Relaxed structures: F-43m BAs(110) on Pmn21 Te2SO7(010)

5 cells of BAs(110) on 2 of Te2SO7(010), with [001] along [001]; the film is strained by +4.4% and −3.8% in the plane and +0.6% along its normal. The learned potential PET-MAD placed the film on the substrate, for up to three pairs of terminations. DFT then relaxed up to 6 Å on each side of the interface, with the rest of the substrate held and the rest of the film rigid, and the same atoms of each slab alone.

The interface (70 As, 70 B, 84 O, 12 S and 24 Te atoms), relaxed in r2SCAN+rVV10:
260
Lattice="4.5979 0 0 0 17.6484 0 0 0 60.48" pbc="T T F"
O 0.319 4.415 6.854
O 0.319 13.239 6.854
S 4.328 4.416 8.141
S 4.328 13.24 8.141
O 3.463 3.195 8.356
O 3.466 5.638 8.358
O 3.463 12.019 8.356
O 3.466 14.462 8.358
O 0.731 4.413 9.272
O 0.731 13.238 9.272
Te 2.303 2.673 10.125
Te 2.296 6.148 10.133
Te 2.303 11.497 10.125
Te 2.296 14.972 10.133
O 3.974 1.97 10.74
O 3.965 6.855 10.747
O 3.974 10.794 10.74
O 3.965 15.68 10.747
O 2.817 4.411 10.794
O 2.817 13.235 10.794
O 1.686 2.403 12.048
O 1.686 11.227 12.048
O 1.678 6.41 12.054
O 0.513 8.822 12.084
O 1.678 15.234 12.054
O 0.513 17.646 12.084
Te 4.594 1.777 12.654
Te 4.589 7.047 12.66
Te 4.594 10.601 12.654
Te 4.589 15.871 12.66
O 0.136 4.412 13.651
O 0.136 13.236 13.651
O 3.021 0 13.781
O 3.021 8.824 13.781
O 1.102 1.22 14.572
O 1.102 7.604 14.572
O 1.102 10.044 14.572
O 1.102 16.428 14.572
S 1.938 0 14.777
S 1.938 8.824 14.777
S 4.237 4.412 15.022
S 4.237 13.236 15.022
O 3.401 3.192 15.227
O 3.401 5.632 15.227
O 3.401 12.016 15.227
O 3.401 14.456 15.227
O 0.722 4.412 16.018
O 0.722 13.236 16.018
O 2.435 0 16.147
O 2.435 8.824 16.147
Te 2.282 2.643 17.125
Te 2.282 6.181 17.125
Te 2.282 11.467 17.125
Te 2.282 15.005 17.125
O 4.002 2.091 17.71
O 2.716 4.412 17.734
O 4.002 6.733 17.71
O 4.002 10.915 17.71
O 2.716 13.236 17.734
O 4.002 15.557 17.71
O 0.418 0 18.995
O 1.703 2.321 19.019
O 1.703 6.503 19.019
O 0.418 8.824 18.995
O 1.703 11.145 19.019
O 1.703 15.327 19.019
Te 4.58 1.769 19.604
Te 4.58 7.055 19.604
Te 4.58 10.593 19.604
Te 4.58 15.879 19.604
O 0.136 4.412 20.582
O 0.136 13.236 20.582
O 3.021 0 20.712
O 3.021 8.824 20.712
O 1.102 1.22 21.502
O 1.102 7.604 21.502
O 1.102 10.044 21.502
O 1.102 16.428 21.502
S 1.938 0 21.707
S 1.938 8.824 21.707
S 4.237 4.412 21.953
S 4.237 13.236 21.953
O 3.401 3.192 22.158
O 3.401 5.632 22.158
O 3.401 12.016 22.158
O 3.401 14.456 22.158
O 0.722 4.412 22.949
O 0.722 13.236 22.949
O 2.447 8.836 23.079
O 2.444 17.637 23.08
Te 2.265 2.639 23.989
Te 2.292 6.196 24.022
Te 2.327 15.015 24.127
Te 2.337 11.445 24.16
O 4.021 2.159 24.58
O 2.695 4.403 24.57
O 4.061 6.62 24.592
O 4.067 10.94 24.748
O 4.05 15.558 24.742
O 2.69 13.244 24.794
O 0.331 0.182 25.947
O 1.729 2.388 25.903
O 1.781 6.425 25.926
O 0.39 8.649 25.926
O 1.74 15.469 26.043
O 1.77 11.039 26.063
Te 4.529 2.139 26.509
Te 4.558 6.603 26.539
Te 0.064 10.32 26.601
Te 0.031 16.122 26.596
O 3.18 0.406 28.091
O 3.212 8.403 28.121
O 1.097 1.65 28.343
O 1.147 7.124 28.369
O 1.166 9.584 28.535
O 1.145 16.853 28.524
S 1.888 0.463 28.747
S 1.917 8.329 28.757
O 2.136 0.66 30.23
O 2.152 8.138 30.25
As 4.586 2.63 31.207
As 4.589 6.176 31.215
As 4.548 13.225 31.209
As 4.535 9.761 31.298
As 4.531 16.686 31.293
B 1.149 0.793 31.363
B 1.16 8.009 31.362
B 0.917 4.402 31.672
B 0.902 11.486 31.745
B 0.902 14.964 31.747
B 3.513 2.626 33.014
B 3.51 6.179 33.016
As 2.345 0.863 33.061
As 2.383 4.402 33.063
As 2.342 7.941 33.07
B 3.483 9.707 33.076
As 2.366 11.467 33.108
B 3.489 13.226 33.077
As 2.366 14.985 33.108
B 3.484 16.745 33.077
B 1.194 0.876 34.763
As 0.05 2.636 34.763
B 1.19 4.403 34.771
As 0.05 6.169 34.764
B 1.191 7.93 34.768
As 0.05 9.694 34.782
B 1.176 11.464 34.801
As 0.053 13.226 34.783
B 1.175 14.99 34.801
As 0.052 16.761 34.782
As 2.354 0.874 36.478
B 3.489 2.638 36.479
As 2.354 4.404 36.478
B 3.489 6.168 36.479
As 2.354 7.933 36.478
B 3.489 9.698 36.479
As 2.354 11.463 36.478
B 3.489 13.227 36.479
As 2.354 14.993 36.478
B 3.489 16.757 36.479
B 1.19 0.874 38.179
As 0.055 2.639 38.178
B 1.19 4.403 38.179
As 0.055 6.168 38.178
B 1.19 7.933 38.179
As 0.055 9.698 38.178
B 1.19 11.463 38.179
As 0.055 13.228 38.178
B 1.19 14.992 38.179
As 0.055 16.758 38.178
As 2.354 0.874 39.879
B 3.489 2.638 39.88
As 2.354 4.404 39.879
B 3.489 6.168 39.88
As 2.354 7.933 39.879
B 3.489 9.698 39.88
As 2.354 11.463 39.879
B 3.489 13.227 39.88
As 2.354 14.993 39.879
B 3.489 16.757 39.88
B 1.19 0.874 41.581
As 0.055 2.639 41.58
B 1.19 4.403 41.581
As 0.055 6.168 41.58
B 1.19 7.933 41.581
As 0.055 9.698 41.58
B 1.19 11.463 41.581
As 0.055 13.228 41.58
B 1.19 14.992 41.581
As 0.055 16.758 41.58
As 2.354 0.874 43.28
B 3.489 2.638 43.281
As 2.354 4.404 43.28
B 3.489 6.168 43.281
As 2.354 7.933 43.28
B 3.489 9.698 43.281
As 2.354 11.463 43.28
B 3.489 13.227 43.281
As 2.354 14.993 43.28
B 3.489 16.757 43.281
B 1.19 0.874 44.982
As 0.055 2.639 44.981
B 1.19 4.403 44.982
As 0.055 6.168 44.981
B 1.19 7.933 44.982
As 0.055 9.698 44.981
B 1.19 11.463 44.982
As 0.055 13.228 44.981
B 1.19 14.992 44.982
As 0.055 16.758 44.981
As 2.354 0.874 46.682
B 3.489 2.638 46.682
As 2.354 4.404 46.682
B 3.489 6.168 46.682
As 2.354 7.933 46.682
B 3.489 9.698 46.682
As 2.354 11.463 46.682
B 3.489 13.227 46.682
As 2.354 14.993 46.682
B 3.489 16.757 46.682
B 1.19 0.874 48.383
As 0.055 2.639 48.382
B 1.19 4.403 48.383
As 0.055 6.168 48.382
B 1.19 7.933 48.383
As 0.055 9.698 48.382
B 1.19 11.463 48.383
As 0.055 13.228 48.382
B 1.19 14.992 48.383
As 0.055 16.758 48.382
As 2.346 0.875 50.089
B 3.482 2.638 50.07
As 2.346 4.405 50.089
B 3.482 6.168 50.07
As 2.346 7.934 50.089
B 3.482 9.698 50.07
As 2.346 11.464 50.089
B 3.482 13.227 50.07
As 2.346 14.994 50.089
B 3.482 16.757 50.07
B 1.188 0.874 51.808
As 0.069 2.639 51.785
B 1.188 4.404 51.808
As 0.069 6.169 51.785
B 1.188 7.933 51.808
As 0.069 9.698 51.785
B 1.188 11.463 51.808
As 0.069 13.228 51.785
B 1.188 14.993 51.808
As 0.069 16.758 51.785
B 3.217 2.641 53.149
B 3.217 6.171 53.149
B 3.217 9.701 53.149
B 3.217 13.23 53.149
B 3.217 16.76 53.149
As 2.255 0.874 53.654
As 2.255 4.404 53.654
As 2.255 7.933 53.654
As 2.255 11.463 53.654
As 2.255 14.993 53.654

The strained slab of F-43m BAs(110) alone (70 As and 70 B atoms), relaxed in r2SCAN+rVV10:
140
Lattice="4.5979 0 0 0 17.6484 0 0 0 35.84" pbc="T T F"
As 0.024 2.641 6.674
As 0.023 6.17 6.674
As 0.024 9.7 6.674
As 0.024 13.229 6.674
As 0.024 16.759 6.674
B 0.993 0.875 7.21
B 0.994 4.405 7.209
B 0.992 7.934 7.211
B 0.994 11.464 7.209
B 0.993 14.994 7.21
B 3.58 2.64 8.55
B 3.58 6.17 8.549
B 3.58 9.699 8.549
B 3.58 13.229 8.549
B 3.58 16.758 8.55
As 2.454 0.875 8.572
As 2.454 4.405 8.572
As 2.453 7.935 8.572
As 2.454 11.464 8.572
As 2.454 14.993 8.572
B 1.272 0.875 10.286
As 0.141 2.64 10.259
B 1.272 4.405 10.286
As 0.141 6.169 10.259
B 1.272 7.934 10.286
As 0.141 9.7 10.259
B 1.272 11.464 10.285
As 0.141 13.229 10.259
B 1.272 14.993 10.286
As 0.141 16.758 10.259
As 2.446 0.875 11.969
B 3.581 2.639 11.97
As 2.446 4.404 11.969
B 3.581 6.169 11.97
As 2.446 7.934 11.969
B 3.581 9.699 11.97
As 2.446 11.464 11.969
B 3.581 13.228 11.97
As 2.446 14.993 11.969
B 3.581 16.758 11.97
B 1.282 0.875 13.671
As 0.147 2.64 13.67
B 1.282 4.404 13.671
As 0.147 6.169 13.67
B 1.282 7.934 13.671
As 0.147 9.699 13.67
B 1.282 11.463 13.671
As 0.147 13.229 13.67
B 1.282 14.993 13.671
As 0.147 16.758 13.67
As 2.446 0.875 15.371
B 3.581 2.639 15.371
As 2.446 4.404 15.371
B 3.581 6.169 15.371
As 2.446 7.934 15.371
B 3.581 9.699 15.371
As 2.446 11.464 15.371
B 3.581 13.228 15.371
As 2.446 14.993 15.371
B 3.581 16.758 15.371
B 1.282 0.875 17.072
As 0.147 2.64 17.071
B 1.282 4.404 17.072
As 0.147 6.169 17.071
B 1.282 7.934 17.072
As 0.147 9.699 17.071
B 1.282 11.463 17.072
As 0.147 13.229 17.071
B 1.282 14.993 17.072
As 0.147 16.758 17.071
As 2.446 0.875 18.772
B 3.581 2.639 18.773
As 2.446 4.404 18.772
B 3.581 6.169 18.773
As 2.446 7.934 18.772
B 3.581 9.699 18.773
As 2.446 11.464 18.772
B 3.581 13.228 18.773
As 2.446 14.993 18.772
B 3.581 16.758 18.773
B 1.282 0.875 20.473
As 0.147 2.64 20.472
B 1.282 4.404 20.473
As 0.147 6.169 20.472
B 1.282 7.934 20.473
As 0.147 9.699 20.472
B 1.282 11.463 20.473
As 0.147 13.229 20.472
B 1.282 14.993 20.473
As 0.147 16.758 20.472
As 2.446 0.875 22.173
B 3.581 2.639 22.174
As 2.446 4.404 22.173
B 3.581 6.169 22.174
As 2.446 7.934 22.173
B 3.581 9.699 22.174
As 2.446 11.464 22.173
B 3.581 13.228 22.174
As 2.446 14.993 22.173
B 3.581 16.758 22.174
B 1.282 0.875 23.874
As 0.147 2.64 23.874
B 1.282 4.404 23.874
As 0.147 6.169 23.874
B 1.282 7.934 23.874
As 0.147 9.699 23.874
B 1.282 11.463 23.874
As 0.147 13.229 23.874
B 1.282 14.993 23.874
As 0.147 16.758 23.874
As 2.438 0.876 25.581
B 3.575 2.639 25.561
As 2.438 4.406 25.581
B 3.575 6.169 25.561
As 2.438 7.935 25.581
B 3.575 9.698 25.561
As 2.438 11.465 25.581
B 3.575 13.228 25.561
As 2.438 14.995 25.581
B 3.575 16.758 25.561
B 1.28 0.875 27.3
As 0.161 2.64 27.276
B 1.28 4.404 27.3
As 0.161 6.17 27.276
B 1.28 7.934 27.3
As 0.161 9.699 27.276
B 1.28 11.464 27.3
As 0.161 13.229 27.276
B 1.28 14.993 27.3
As 0.161 16.759 27.276
B 3.309 2.642 28.64
B 3.309 6.172 28.64
B 3.309 9.702 28.64
B 3.309 13.231 28.64
B 3.309 16.761 28.64
As 2.347 0.875 29.145
As 2.347 4.404 29.145
As 2.347 7.934 29.145
As 2.347 11.464 29.145
As 2.347 14.993 29.145
